Relaxed crystal structures

Al2HfTe5 (P-6m2), relaxed in r2SCAN+rVV10:
{"group": "P-6m2", "cell": {"a": 4.026, "c": 17.907}, "sites": [["Al", "2g", 0, 0, 0.3615], ["Hf", "1c", "1/3", "2/3", 0], ["Te", "1b", 0, 0, 0.5], ["Te", "2h", "1/3", "2/3", 0.292], ["Te", "2i", "2/3", "1/3", 0.1002]]}

Al2HfTe5 (Cmcm), relaxed in r2SCAN+rVV10:
{"group": "Cmcm", "cell": {"a": 4.057, "b": 13.974, "c": 19.419}, "sites": [["Hf", "4a", 0, 0, 0], ["Al", "8f", 0, 0.5374, 0.1532], ["Te", "4c", 0, 0.6599, 0.25], ["Te", "8f", 0, 0.916, 0.1392], ["Te", "8f", 0, 0.6389, 0.0378]]}

Al2HfTe5 (C2/m), relaxed in r2SCAN+rVV10:
{"group": "C2/m", "cell": {"a": 21.303, "b": 4.076, "c": 35.503, "beta": 90.76}, "sites": [["Al", "4i", 0.0516, 0, 0.9718], ["Al", "4i", 0.2085, 0.5, 0.9717], ["Te", "4i", 0.0661, 0, 0.0435], ["Te", "4i", 0.2178, 0.5, 0.0469], ["Te", "4i", 0.3958, 0, 0.0659], ["Al", "4i", 0.0466, 0, 0.1798], ["Al", "4i", 0.2028, 0.5, 0.1795], ["Al", "4i", 0.9419, 0, 0.2346], ["Al", "4i", 0.2832, 0, 0.2361], ["Te", "4i", 0.0591, 0, 0.2518], ["Te", "4i", 0.2098, 0.5, 0.2546], ["Te", "4i", 0.3892, 0, 0.2714], ["Te", "4i", 0.9293, 0, 0.1629], ["Te", "4i", 0.2762, 0, 0.1607], ["Te", "4i", 0.0986, 0.5, 0.1419], ["Hf", "4i", -0.0016, 0.5, 0.407], ["Hf", "4i", 0.1637, 0, 0.406], ["Hf", "4i", 0.3309, 0.5, 0.4058], ["Te", "4i", 0.0551, 0, 0.4546], ["Te", "4i", 0.2211, 0.5, 0.4535], ["Te", "4i", 0.3871, 0, 0.4536], ["Te", "4i", 0.9423, 0, 0.3593], ["Te", "4i", 0.2734, 0, 0.3579], ["Te", "4i", 0.107, 0.5, 0.358]]}

Al2HfTe5 (C2/m), relaxed in r2SCAN+rVV10:
{"group": "C2/m", "cell": {"a": 37.968, "b": 4.032, "c": 6.812, "beta": 91.1}, "sites": [["Hf", "4i", 0.2949, 0, 0.0196], ["Te", "4i", 0.2679, 0.5, 0.753], ["Te", "4i", 0.3621, 0, 0.7945], ["Te", "4i", 0.3222, 0.5, 0.2888], ["Al", "4i", 0.3739, 0.5, 0.0361], ["Te", "4i", 0.4289, 0.5, 0.2723], ["Al", "4i", 0.4656, 0, 0.1163], ["Te", "4i", 0.471, 0, 0.7411]]}

Al2Te3 (C2/m), relaxed in r2SCAN+rVV10:
{"group": "C2/m", "cell": {"a": 23.878, "b": 4.129, "c": 6.691, "beta": 88.3}, "sites": [["Al", "4i", 0.9455, 0, 0.1238], ["Al", "4i", 0.8057, 0.5, 0.0285], ["Te", "4i", 0.9551, 0, 0.7418], ["Te", "4i", 0.885, 0.5, 0.2842], ["Te", "4i", 0.795, 0, 0.7789]]}

Al2HfTe5 (Pnma), relaxed in r2SCAN+rVV10:
{"group": "Pnma", "cell": {"a": 6.844, "b": 4.038, "c": 37.569}, "sites": [["Hf", "4c", 0.0129, 0.25, 0.0453], ["Te", "4c", 0.7506, 0.75, 0.0177], ["Te", "4c", 0.7743, 0.25, 0.1118], ["Te", "4c", 0.2738, 0.75, 0.0741], ["Al", "4c", 0.0102, 0.75, 0.1256], ["Te", "4c", 0.2284, 0.75, 0.1827], ["Al", "4c", 0.0714, 0.25, 0.2203], ["Te", "4c", 0.6973, 0.25, 0.2154]]}

Al2HfTe5 (P21/m), relaxed in r2SCAN+rVV10:
{"group": "P2_1/m", "cell": {"a": 19.675, "b": 4.051, "c": 6.649, "beta": 92.89}, "sites": [["Hf", "2e", 0.0886, 0.25, 0.0237], ["Te", "2e", 0.0335, 0.75, 0.7525], ["Te", "2e", 0.2159, 0.25, 0.8023], ["Te", "2e", 0.1405, 0.75, 0.3023], ["Al", "2e", 0.2412, 0.75, 0.0535], ["Te", "2e", 0.3449, 0.75, 0.2986], ["Al", "2e", 0.4347, 0.75, 0.0377], ["Te", "2e", 0.4407, 0.25, 0.7774]]}

Al2HfTe5 (C2/m), relaxed in r2SCAN+rVV10:
{"group": "C2/m", "cell": {"a": 7.082, "b": 12.362, "c": 35.641, "beta": 95.67}, "sites": [["Al", "8j", 0.1802, 0.347, 0.972], ["Te", "4i", 0.1679, 0, 0.0619], ["Te", "8j", 0.1925, 0.344, 0.0473], ["Al", "8j", 0.0447, 0.3476, 0.181], ["Al", "8j", 0.6848, 0.3459, 0.2367], ["Te", "4i", 0.0286, 0, 0.2691], ["Te", "8j", 0.0563, 0.3444, 0.2564], ["Te", "4i", 0.6968, 0, 0.1469], ["Te", "8j", 0.6724, 0.3431, 0.1615], ["Hf", "4i", 0.9538, 0.5, 0.4063], ["Hf", "8j", 0.9544, 0.1668, 0.4063], ["Te", "4i", 0.144, 0, 0.4538], ["Te", "8j", 0.1441, 0.3333, 0.4539], ["Te", "4i", 0.7635, 0, 0.359], ["Te", "8j", 0.765, 0.333, 0.3585]]}

Al2HfTe5 (C2/m), relaxed in r2SCAN+rVV10:
{"group": "C2/m", "cell": {"a": 14.867, "b": 4.072, "c": 86.163, "beta": 88.92}, "sites": [["Hf", "4i", 0.3156, 0, 0.3402], ["Hf", "4i", 0.4107, 0.5, 0.3757], ["Hf", "4i", 0.5078, 0, 0.4112], ["Hf", "4i", 0.6048, 0.5, 0.4467], ["Hf", "4i", 0.7016, 0, 0.4822], ["Te", "4i", 0.1783, 0.5, 0.3343], ["Te", "4i", 0.2719, 0, 0.3722], ["Te", "4i", 0.3695, 0.5, 0.4081], ["Te", "4i", 0.467, 0, 0.4437], ["Te", "4i", 0.5642, 0.5, 0.4793], ["Te", "4i", 0.3672, 0, 0.3063], ["Te", "4i", 0.4511, 0.5, 0.3426], ["Te", "4i", 0.5468, 0, 0.3781], ["Te", "4i", 0.6442, 0.5, 0.4137], ["Te", "4i", 0.7415, 0, 0.4494], ["Te", "4i", 0.8387, 0.5, 0.485], ["Al", "4i", 0.2551, 0.5, 0.3066], ["Te", "4i", 0.1335, 0.5, 0.2847], ["Al", "4i", 0.1994, 0, 0.2676], ["Al", "4i", 0.2914, 0, 0.2358], ["Te", "4i", 0.3707, 0, 0.2618], ["Te", "4i", 0.1212, 0, 0.2408], ["Te", "4i", 0.3619, 0.5, 0.2188], ["Al", "4i", 0.2551, 0.5, 0.1957], ["Te", "4i", 0.0771, 0.5, 0.2006], ["Al", "4i", 0.1017, 0, 0.181], ["Te", "4i", 0.2793, 0, 0.1761], ["Te", "4i", 0.9956, 0, 0.1575], ["Al", "4i", 0.0683, 0.5, 0.1409], ["Al", "4i", 0.1663, 0.5, 0.1104], ["Te", "4i", 0.2397, 0.5, 0.1371], ["Te", "4i", 0.9951, 0.5, 0.1142], ["Te", "4i", 0.2396, 0, 0.0939], ["Al", "4i", 0.1341, 0, 0.0704], ["Te", "4i", 0.9557, 0, 0.0747], ["Al", "4i", 0.9821, 0.5, 0.0551], ["Te", "4i", 0.1604, 0.5, 0.0509], ["Te", "4i", 0.8766, 0.5, 0.0317], ["Al", "4i", 0.9503, 0, 0.0152], ["Te", "4i", 0.1217, 0, 0.0117]]}

Al2HfTe5 (C2/m), relaxed in r2SCAN+rVV10:
{"group": "C2/m", "cell": {"a": 188.557, "b": 4.059, "c": 6.736, "beta": 89.49}, "sites": [["Al", "4i", 0.0069, 0, 0.8819], ["Te", "4i", 0.0057, 0, 0.2605], ["Te", "4i", 0.0146, 0.5, 0.7242], ["Al", "4i", 0.0246, 0.5, 0.9845], ["Te", "4i", 0.026, 0, 0.2371], ["Al", "4i", 0.0387, 0, 0.0531], ["Te", "4i", 0.0374, 0.5, 0.8005], ["Te", "4i", 0.0487, 0, 0.3139], ["Al", "4i", 0.0565, 0.5, 0.1563], ["Te", "4i", 0.0577, 0.5, 0.7778], ["Al", "4i", 0.0703, 0.5, 0.9201], ["Te", "4i", 0.069, 0.5, 0.2989], ["Te", "4i", 0.078, 0, 0.763], ["Al", "4i", 0.0881, 0, 0.022], ["Te", "4i", 0.0894, 0.5, 0.2742], ["Al", "4i", 0.1022, 0.5, 0.0899], ["Te", "4i", 0.1008, 0, 0.8371], ["Te", "4i", 0.1121, 0.5, 0.3515], ["Al", "4i", 0.1199, 0, 0.1942], ["Te", "4i", 0.121, 0, 0.8153], ["Al", "4i", 0.1338, 0, 0.9523], ["Te", "4i", 0.1325, 0, 0.3326], ["Te", "4i", 0.1411, 0.5, 0.7923], ["Al", "4i", 0.1524, 0.5, 0.0198], ["Te", "4i", 0.1548, 0, 0.2587], ["Te", "4i", 0.1626, 0.5, 0.7544], ["Hf", "4i", 0.1685, 0, 0.0169], ["Hf", "4i", 0.1867, 0.5, 0.0253], ["Hf", "4i", 0.2048, 0, 0.021], ["Hf", "4i", 0.2229, 0.5, 0.0133], ["Hf", "4i", 0.241, 0, 0.0045], ["Te", "4i", 0.1806, 0, 0.7668], ["Te", "4i", 0.1986, 0.5, 0.765], ["Te", "4i", 0.2167, 0, 0.7583], ["Te", "4i", 0.2349, 0.5, 0.7499], ["Te", "4i", 0.174, 0.5, 0.2769], ["Te", "4i", 0.1924, 0, 0.2813], ["Te", "4i", 0.2106, 0.5, 0.2759], ["Te", "4i", 0.2288, 0, 0.2678], ["Te", "4i", 0.247, 0.5, 0.2589]]}

Al2Te3 (C2/m), relaxed in r2SCAN+rVV10:
{"group": "C2/m", "cell": {"a": 7.227, "b": 12.695, "c": 7.504, "beta": 105}, "sites": [["Al", "8j", 0.1571, 0.3461, 0.8646], ["Te", "4i", 0.2157, 0, 0.2874], ["Te", "8j", 0.2264, 0.3392, 0.2329]]}

Al2HfTe5 (P-1), relaxed in r2SCAN+rVV10:
{"group": "P-1", "cell": {"a": 7.515, "b": 13.451, "c": 21.584, "alpha": 86.95, "beta": 89.04, "gamma": 89.99}, "sites": [["Al", "2i", 0.1639, 0.5077, 0.1169], ["Al", "2i", 0.1556, 0.8186, 0.1284], ["Al", "2i", 0.6558, 0.6594, 0.1283], ["Al", "2i", 0.6637, -0.0276, 0.1167], ["Al", "2i", 0.3069, 0.3142, 0.1965], ["Al", "2i", 0.3005, -0.0012, 0.2068], ["Al", "2i", 0.8066, 0.1523, 0.1966], ["Al", "2i", 0.8005, 0.4659, 0.207], ["Te", "2i", 0.1446, 0.4749, 0.2399], ["Te", "2i", 0.1493, 0.8347, 0.2461], ["Te", "2i", 0.6497, 0.6235, 0.2461], ["Te", "2i", 0.6446, -0.0161, 0.2397], ["Te", "2i", 0.1335, 0.1567, 0.2501], ["Te", "2i", 0.6334, 0.3007, 0.2505], ["Te", "2i", 0.3132, 0.3487, 0.0789], ["Te", "2i", 0.3195, -0.0139, 0.0835], ["Te", "2i", 0.8119, 0.1382, 0.0789], ["Te", "2i", 0.8197, 0.4994, 0.0837], ["Te", "2i", 0.3307, 0.6722, 0.0737], ["Te", "2i", 0.8307, 0.8152, 0.0736], ["Hf", "2i", 0.1245, 0.1252, 0.501], ["Hf", "2i", 0.6252, 0.1258, 0.5011], ["Hf", "2i", 0.3748, 0.3747, 0.5013], ["Hf", "2i", 0.8742, 0.3742, 0.5011], ["Te", "2i", 0.1291, 0.9684, 0.4152], ["Te", "2i", 0.6291, 0.9685, 0.4165], ["Te", "2i", 0.3784, 0.217, 0.4168], ["Te", "2i", 0.879, 0.2169, 0.4166], ["Te", "2i", 0.1289, 0.4657, 0.4172], ["Te", "2i", 0.6288, 0.4658, 0.4159], ["Te", "2i", 0.3794, 0.7171, 0.4141], ["Te", "2i", 0.8793, 0.7174, 0.4143]]}

Al2Te3 (P21/c), relaxed in r2SCAN+rVV10:
{"group": "P2_1/a", "cell": {"a": 7.202, "b": 12.918, "c": 7.164, "beta": 90.9}, "sites": [["Al", "4e", 0.1794, 0.513, 0.3635], ["Al", "4e", 0.1679, 0.8295, 0.382], ["Te", "4e", 0.1771, 0.5044, 0.7369], ["Te", "4e", 0.1703, 0.8421, 0.7375], ["Te", "4e", 0.1634, 0.1753, 0.7926]]}

Al2HfTe5 (P21/m), relaxed in r2SCAN+rVV10:
{"group": "P2_1/m", "cell": {"a": 7.462, "b": 4.055, "c": 51.477, "beta": 93.49}, "sites": [["Al", "2e", 0.1017, 0.25, 0.0228], ["Al", "2e", 0.1291, 0.25, 0.5807], ["Al", "2e", 0.3762, 0.25, 0.5182], ["Al", "2e", 0.3831, 0.25, 0.8773], ["Al", "2e", 0.632, 0.25, 0.8153], ["Al", "2e", 0.8604, 0.25, 0.0854], ["Hf", "2e", 0.2386, 0.25, 0.239], ["Hf", "2e", 0.8804, 0.25, 0.698], ["Hf", "2e", 1.0005, 0.25, 0.3651], ["Te", "2e", 0.0533, 0.25, 0.5316], ["Te", "2e", 0.1819, 0.25, 0.0714], ["Te", "2e", 0.1858, 0.25, 0.6663], ["Te", "2e", 0.3049, 0.25, 0.3337], ["Te", "2e", 0.3549, 0.25, 0.9292], ["Te", "2e", 0.4106, 0.25, 0.4665], ["Te", "2e", 0.5521, 0.25, 0.2063], ["Te", "2e", 0.575, 0.25, 0.7297], ["Te", "2e", 0.687, 0.25, 0.3977], ["Te", "2e", 0.7059, 0.25, 0.8643], ["Te", "2e", 0.7597, 0.25, 0.0035], ["Te", "2e", 0.8167, 0.25, 0.6024], ["Te", "2e", 0.8328, 0.25, 0.1372], ["Te", "2e", 0.9343, 0.25, 0.2703], ["Te", "2e", 0.9443, 0.25, 0.7936]]}

Al2Te3 (P21/m), relaxed in r2SCAN+rVV10:
{"group": "P2_1/m", "cell": {"a": 7.476, "b": 4.128, "c": 11.559, "beta": 112.82}, "sites": [["Al", "2e", 0.1596, 0.25, 0.1087], ["Al", "2e", 0.0712, 0.25, 0.4075], ["Te", "2e", 0.3598, 0.25, 0.3429], ["Te", "2e", 0.7706, 0.25, 0.0175], ["Te", "2e", 0.177, 0.25, 0.6579]]}
